Relaxed structures: CaSnP2O8

In CaSnP2O8, every Sn atom was replaced by Si or Ge. Each began in the structure of CaSnP2O8, and the atoms and the lattice relaxed within its symmetry.

CaSnP2O8 (C2/m), relaxed in r2SCAN+D3(BJ)-ATM:
{"group": "C2/m", "cell": {"a": 7.944, "b": 5.272, "c": 7.143, "beta": 91.73}, "sites": [["Ca", "2a", 0, 0, 0], ["O", "4i", 0.2188, 0.5, 0.0861], ["O", "4i", 0.2487, 0, 0.5517], ["O", "8j", 0.0232, 0.2586, 0.2851], ["P", "4i", 0.1367, 0.5, 0.2718], ["Sn", "2c", 0, 0, 0.5]]}

CaSiP2O8 (C2/m), relaxed in PBEsol:
{"group": "C2/m", "cell": {"a": 7.66, "b": 5.006, "c": 6.888, "beta": 92.76}, "sites": [["Ca", "2a", 0, 0, 0], ["O", "4i", 0.201, 0.5, 0.0832], ["O", "4i", 0.223, 0, 0.5457], ["O", "8j", 0.0216, 0.2457, 0.3114], ["P", "4i", 0.1381, 0.5, 0.2873], ["Si", "2c", 0, 0, 0.5]]}

CaSiP2O8 (C2/m), relaxed in r2SCAN:
{"group": "C2/m", "cell": {"a": 7.653, "b": 4.995, "c": 6.902, "beta": 93.07}, "sites": [["Ca", "2a", 0, 0, 0], ["O", "4i", 0.1986, 0.5, 0.0852], ["O", "4i", 0.2223, 0, 0.5475], ["O", "8j", 0.0218, 0.2465, 0.313], ["P", "4i", 0.1372, 0.5, 0.2881], ["Si", "2c", 0, 0, 0.5]]}

CaSiP2O8 (C2/m), relaxed in r2SCAN+D3(BJ)-ATM:
{"group": "C2/m", "cell": {"a": 7.617, "b": 4.989, "c": 6.865, "beta": 93.29}, "sites": [["Ca", "2a", 0, 0, 0], ["O", "4i", 0.1975, 0.5, 0.0837], ["O", "4i", 0.2234, 0, 0.5464], ["O", "8j", 0.0201, 0.2464, 0.3121], ["P", "4i", 0.136, 0.5, 0.2873], ["Si", "2c", 0, 0, 0.5]]}

CaGeP2O8 (C2/m), relaxed in HSE06:
{"group": "C2/m", "cell": {"a": 7.801, "b": 5.106, "c": 7.038, "beta": 92.04}, "sites": [["Ca", "2a", 0, 0, 0], ["Ge", "2c", 0, 0, 0.5], ["O", "4i", 0.2102, 0.5, 0.0896], ["O", "4i", 0.2308, 0, 0.548], ["O", "8j", 0.0253, 0.2516, 0.304], ["P", "4i", 0.1399, 0.5, 0.2846]]}

CaGeP2O8 (C2/m), relaxed in PBEsol:
{"group": "C2/m", "cell": {"a": 7.754, "b": 5.126, "c": 6.987, "beta": 92.37}, "sites": [["Ca", "2a", 0, 0, 0], ["Ge", "2c", 0, 0, 0.5], ["O", "4i", 0.2097, 0.5, 0.0857], ["O", "4i", 0.2349, 0, 0.543], ["O", "8j", 0.0209, 0.2507, 0.2999], ["P", "4i", 0.1378, 0.5, 0.2827]]}

CaGeP2O8 (C2/m), relaxed in r2SCAN:
{"group": "C2/m", "cell": {"a": 7.744, "b": 5.112, "c": 6.991, "beta": 92.71}, "sites": [["Ca", "2a", 0, 0, 0], ["Ge", "2c", 0, 0, 0.5], ["O", "4i", 0.2062, 0.5, 0.0868], ["O", "4i", 0.2338, 0, 0.5454], ["O", "8j", 0.0208, 0.2514, 0.302], ["P", "4i", 0.1365, 0.5, 0.2832]]}

CaGeP2O8 (C2/m), relaxed in r2SCAN+D3(BJ)-ATM:
{"group": "C2/m", "cell": {"a": 7.705, "b": 5.107, "c": 6.956, "beta": 92.94}, "sites": [["Ca", "2a", 0, 0, 0], ["Ge", "2c", 0, 0, 0.5], ["O", "4i", 0.2049, 0.5, 0.0854], ["O", "4i", 0.235, 0, 0.5443], ["O", "8j", 0.019, 0.2513, 0.3012], ["P", "4i", 0.1351, 0.5, 0.2825]]}

CaGeP2O8 (C2/m), held on the lattice of CaSnP2O8, relaxed in HSE06:
{"group": "C2/m", "cell": {"a": 8.069, "b": 5.272, "c": 7.221, "beta": 90.79}, "sites": [["Ca", "2a", 0, 0, 0], ["Ge", "2c", 0, 0, 0.5], ["O", "4i", 0.2197, 0.5, 0.0996], ["O", "4i", 0.2224, 0, 0.5524], ["O", "8j", 0.0376, 0.2554, 0.3107], ["P", "4i", 0.1481, 0.5, 0.2904]]}

CaGeP2O8 (C2/m), held on the lattice of CaSnP2O8, relaxed in PBEsol:
{"group": "C2/m", "cell": {"a": 8.011, "b": 5.283, "c": 7.176, "beta": 91.18}, "sites": [["Ca", "2a", 0, 0, 0], ["Ge", "2c", 0, 0, 0.5], ["O", "4i", 0.2197, 0.5, 0.0964], ["O", "4i", 0.2271, 0, 0.5469], ["O", "8j", 0.033, 0.254, 0.306], ["P", "4i", 0.1458, 0.5, 0.2884]]}

CaGeP2O8 (C2/m), held on the lattice of CaSnP2O8, relaxed in r2SCAN:
{"group": "C2/m", "cell": {"a": 7.994, "b": 5.279, "c": 7.177, "beta": 91.46}, "sites": [["Ca", "2a", 0, 0, 0], ["Ge", "2c", 0, 0, 0.5], ["O", "4i", 0.2157, 0.5, 0.0971], ["O", "4i", 0.226, 0, 0.5494], ["O", "8j", 0.0327, 0.2548, 0.3084], ["P", "4i", 0.1443, 0.5, 0.289]]}

CaGeP2O8 (C2/m), held on the lattice of CaSnP2O8, relaxed in r2SCAN+D3(BJ)-ATM:
{"group": "C2/m", "cell": {"a": 7.944, "b": 5.272, "c": 7.143, "beta": 91.72}, "sites": [["Ca", "2a", 0, 0, 0], ["Ge", "2c", 0, 0, 0.5], ["O", "4i", 0.214, 0.5, 0.0956], ["O", "4i", 0.2274, 0, 0.5483], ["O", "8j", 0.0306, 0.2545, 0.3073], ["P", "4i", 0.1426, 0.5, 0.2882]]}
